Relaxed surfaces of GeMn3 (Pm-3n)

Miller indices refer to the conventional cell with roughly a = 4.8 Å. A slab's termination, or an adsorbate's site, needn't be the most stable one. Unless it was free, the lattice is the bulk crystal's, which may come from another functional.

A (211) slab (24 Ge and 72 Mn atoms), relaxed in r2SCAN:
96
Lattice="6.7578 0 0 0.246 16.8005 0 0 0 25.1435" pbc="T T F"
Mn 5.579 1.776 7.158
Mn 1.314 6.145 7.174
Mn 5.702 10.176 7.158
Mn 1.437 14.546 7.174
Mn 1.534 0.879 7.395
Mn 5.117 4.973 7.441
Mn 1.657 9.28 7.395
Mn 5.24 13.373 7.441
Ge 3.265 2.846 7.64
Ge 3.388 11.246 7.64
Ge 3.686 7.115 7.716
Ge 3.809 15.516 7.716
Mn 0.721 3.391 8.14
Mn 0.843 11.792 8.14
Mn 6.201 7.614 8.152
Mn 6.324 16.014 8.152
Mn 2.492 4.801 9.137
Mn 2.615 13.201 9.137
Mn 4.197 0.687 9.196
Mn 4.32 9.087 9.196
Mn 4.99 3.527 9.478
Mn 1.8 7.741 9.542
Mn 5.113 11.927 9.478
Mn 1.923 16.141 9.542
Ge 6.781 5.57 9.603
Ge 6.904 13.97 9.603
Ge 6.669 1.384 9.697
Ge 6.792 9.784 9.697
Mn 2.453 2.048 10.075
Mn 4.291 6.274 10.129
Mn 2.576 10.448 10.075
Mn 4.414 14.674 10.129
Mn 0.749 3.548 11.102
Mn 5.866 7.709 11.123
Mn 0.872 11.948 11.102
Mn 5.989 16.109 11.123
Mn 1.637 6.357 11.521
Mn 1.76 14.757 11.521
Ge 3.248 0.037 11.591
Mn 4.952 2.168 11.622
Ge 3.305 4.242 11.594
Ge 3.371 8.437 11.591
Mn 5.075 10.568 11.622
Ge 3.428 12.642 11.594
Mn 0.773 0.748 12.101
Mn 5.858 4.909 12.076
Mn 0.896 9.148 12.101
Mn 5.98 13.309 12.076
Mn 2.36 2.172 13.043
Mn 2.483 10.572 13.043
Mn 4.156 6.411 13.067
Mn 4.279 14.812 13.067
Mn 4.939 0.752 13.522
Ge 6.709 7.078 13.55
Mn 5.062 9.152 13.522
Ge 6.832 15.478 13.55
Ge 6.642 2.883 13.552
Mn 1.619 4.963 13.622
Ge 6.765 11.283 13.552
Mn 1.742 13.363 13.622
Mn 4.148 3.611 14.02
Mn 2.507 7.772 14.042
Mn 4.271 12.011 14.02
Mn 2.63 16.173 14.042
Mn 5.723 5.046 15.015
Mn 5.846 13.447 15.015
Mn 0.68 0.872 15.069
Mn 0.803 9.272 15.069
Ge 3.221 1.536 15.446
Ge 3.344 9.936 15.446
Ge 3.233 5.75 15.541
Ge 3.356 14.15 15.541
Mn 1.456 3.579 15.602
Mn 1.579 11.98 15.602
Mn 5.024 7.793 15.665
Mn 5.147 16.193 15.665
Mn 5.694 2.233 15.947
Mn 5.817 10.633 15.947
Mn 0.764 6.519 16.006
Mn 0.887 14.919 16.006
Mn 3.812 3.706 16.992
Mn 2.535 7.928 17.003
Mn 3.935 12.106 16.992
Mn 2.658 16.329 17.003
Ge 6.327 4.205 17.428
Ge 6.45 12.605 17.428
Ge 6.626 0.074 17.503
Ge 6.749 8.474 17.503
Mn 1.599 2.04 17.749
Mn 4.896 6.347 17.702
Mn 1.722 10.441 17.749
Mn 5.019 14.747 17.702
Mn 4.311 1.144 17.986
Mn 1.942 5.175 17.969
Mn 4.434 9.544 17.986
Mn 2.065 13.575 17.969

A (100) slab (12 Ge and 36 Mn atoms), relaxed in r2SCAN with the first 16 atoms held:
48
Lattice="6.7578 0 0 0 6.8797 0 0 0 27.5873" pbc="T T F"
Ge 6.512 0 11.977
Mn 4.024 0.863 11.96
Mn 5.621 2.577 11.994
Ge 3.133 3.44 11.977
Mn 0.645 4.303 11.96
Mn 2.242 6.016 11.994
Mn 1.404 1.686 13.147
Mn 4.783 5.126 13.147
Ge 3.071 0 14.387
Mn 5.617 0.823 14.418
Mn 3.904 2.617 14.357
Ge 6.45 3.44 14.387
Mn 2.239 4.263 14.418
Mn 0.525 6.057 14.357
Mn 1.36 1.754 15.627
Mn 4.739 5.193 15.627
Ge 3.263 3.425 7.18
Ge 6.642 6.865 7.18
Mn 4.154 0.909 7.438
Mn 5.761 2.577 7.379
Mn 0.775 4.349 7.438
Mn 2.382 6.016 7.379
Mn 1.541 1.728 8.037
Mn 4.92 5.167 8.037
Mn 3.977 2.613 9.604
Mn 0.598 6.053 9.604
Ge 3.146 0.008 9.675
Mn 5.715 0.84 9.65
Ge 6.525 3.448 9.675
Mn 2.336 4.28 9.65
Mn 1.464 1.757 10.734
Mn 4.843 5.197 10.734
Ge 6.404 0.008 16.762
Mn 3.909 0.855 16.77
Mn 5.499 2.585 16.786
Ge 3.025 3.448 16.762
Mn 0.531 4.295 16.77
Mn 2.12 6.025 16.786
Mn 1.284 1.725 18.004
Mn 4.663 5.165 18.004
Mn 3.847 2.643 19.1
Mn 0.468 6.083 19.1
Ge 2.955 0.057 19.18
Mn 5.526 0.798 19.182
Ge 6.334 3.497 19.18
Mn 2.147 4.238 19.182
Mn 1.176 1.72 20.524
Mn 4.555 5.16 20.524

A (111) slab (16 Ge and 48 Mn atoms), relaxed in r2SCAN:
64
Lattice="6.8797 0 0 0 11.6336 0 0 0 25.4799" pbc="T T F"
Ge 3.509 5.966 7.359
Mn 5.255 3.746 7.708
Mn 4.542 8.504 7.728
Mn 3.93 11.279 7.714
Mn 1.12 2.893 7.764
Mn 0.655 5.593 7.768
Mn 1.937 9.363 7.777
Ge 3.44 2.048 8.561
Ge 6.868 7.9 8.614
Mn 1.639 0.061 9.13
Mn 6.112 1.569 9.131
Mn 5.956 10.355 9.166
Mn 2.565 4.544 9.253
Mn 5.197 5.865 9.29
Mn 2.692 7.429 9.309
Ge 6.876 4.01 10.055
Ge 3.446 9.839 10.068
Mn 4.338 0.65 10.557
Mn 1.697 2.024 10.58
Mn 4.238 3.535 10.618
Mn 0.902 6.467 10.599
Mn 5.149 7.841 10.63
Mn 0.802 9.377 10.591
Ge 6.876 0.152 11.31
Ge 3.443 5.96 11.361
Mn 6.033 2.53 12.051
Mn 1.759 4.049 12.063
Mn 6.023 5.508 12.116
Mn 2.581 8.36 12.063
Mn 5.2 9.881 12.065
Mn 2.581 11.317 12.103
Ge 3.438 2.093 12.726
Ge 0 7.934 12.755
Mn 5.119 0.147 13.416
Mn 0.857 1.667 13.417
Mn 4.295 4.519 13.365
Mn 1.68 5.979 13.417
Mn 4.285 7.498 13.429
Mn 0.857 10.344 13.377
Ge 6.875 4.067 14.119
Ge 3.442 9.875 14.171
Mn 2.637 0.651 14.889
Mn 5.169 2.186 14.851
Mn 2.537 3.561 14.882
Mn 6.08 6.493 14.863
Mn 1.742 8.003 14.9
Mn 5.98 9.378 14.924
Ge 6.873 0.189 15.412
Ge 3.442 6.018 15.425
Mn 0.747 2.598 16.171
Mn 5.122 4.162 16.191
Mn 0.874 5.483 16.227
Mn 4.206 8.458 16.349
Mn 4.362 11.306 16.315
Mn 1.8 9.966 16.351
Ge 3.45 2.128 16.866
Ge 6.879 7.979 16.919
Mn 1.503 0.664 17.703
Mn 2.784 4.435 17.713
Mn 2.319 7.134 17.716
Mn 5.776 1.523 17.753
Mn 5.064 6.282 17.773
Mn 6.389 10.382 17.767
Ge 6.809 4.062 18.121

A (210) slab (20 Ge and 60 Mn atoms), relaxed in r2SCAN:
80
Lattice="9.6435 0 0 -4.5632 10.7013 0 0 0 25.1376" pbc="T T F"
Ge 0.032 0.102 7.255
Mn 0.116 6.114 7.74
Mn 4.939 6.134 7.736
Mn -2.114 10.4 7.982
Mn 2.668 10.457 7.976
Mn 2.479 4.719 8.136
Mn 7.295 4.725 8.138
Ge -2.242 7.335 8.16
Ge 2.572 7.318 8.179
Mn 1.216 2.077 8.495
Mn 3.702 2.052 8.469
Mn 8.501 2.08 8.46
Mn 6.035 2.151 8.465
Mn 5.045 8.565 8.628
Mn 0.19 8.499 8.699
Ge 0.028 4.199 9.349
Ge 4.84 4.225 9.366
Mn 0.204 10.669 9.752
Mn 5.032 10.654 9.895
Mn -2.181 9.056 10.23
Mn 2.608 9.059 10.221
Mn 2.401 3.777 10.39
Mn 7.235 3.793 10.396
Mn -1.032 6.371 10.403
Mn 1.308 6.413 10.44
Mn 3.787 6.379 10.413
Mn 6.132 6.437 10.404
Ge 7.201 1.066 10.522
Ge 2.377 1.071 10.566
Mn 4.861 2.15 11.032
Mn 0.018 2.172 11.05
Ge 0.172 8.605 11.406
Ge 4.985 8.584 11.399
Mn 0.022 4.286 12.063
Mn 4.846 4.268 12.059
Mn 3.617 0.009 12.523
Mn 8.442 0.019 12.504
Mn -2.298 8.096 12.455
Mn 2.537 8.096 12.452
Mn 1.115 0.097 12.632
Mn 5.939 0.108 12.613
Ge 2.496 5.409 12.568
Ge 7.318 5.409 12.568
Mn 2.456 2.722 12.684
Mn 7.291 2.723 12.681
Mn 4.971 6.532 13.073
Mn 0.147 6.551 13.077
Ge 0.008 2.235 13.737
Ge 4.821 2.213 13.73
Mn 4.975 8.647 14.086
Mn 0.132 8.668 14.104
Ge 2.616 9.747 14.57
Ge -2.208 9.753 14.614
Mn -1.139 4.382 14.731
Mn 1.206 4.439 14.724
Mn 3.685 4.405 14.697
Mn 6.025 4.448 14.733
Mn -2.242 7.026 14.74
Mn 2.592 7.041 14.746
Mn 2.385 1.76 14.915
Mn 7.175 1.763 14.906
Mn -0.039 0.165 15.242
Mn 4.788 0.149 15.385
Ge 0.153 6.592 15.769
Ge 4.965 6.62 15.787
Mn 4.805 2.32 16.437
Mn -0.054 2.253 16.508
Mn 3.776 8.741 16.642
Mn -3.508 8.739 16.676
Mn -1.042 8.668 16.671
Mn 1.291 8.765 16.667
Ge 2.421 3.499 16.959
Ge 7.235 3.485 16.975
Mn -2.302 6.094 16.998
Mn 2.513 6.099 17
Mn 2.325 0.36 17.16
Mn 7.106 0.418 17.154
Mn 0.054 4.685 17.401
Mn 4.877 4.704 17.396
Ge 9.523 0.015 17.881
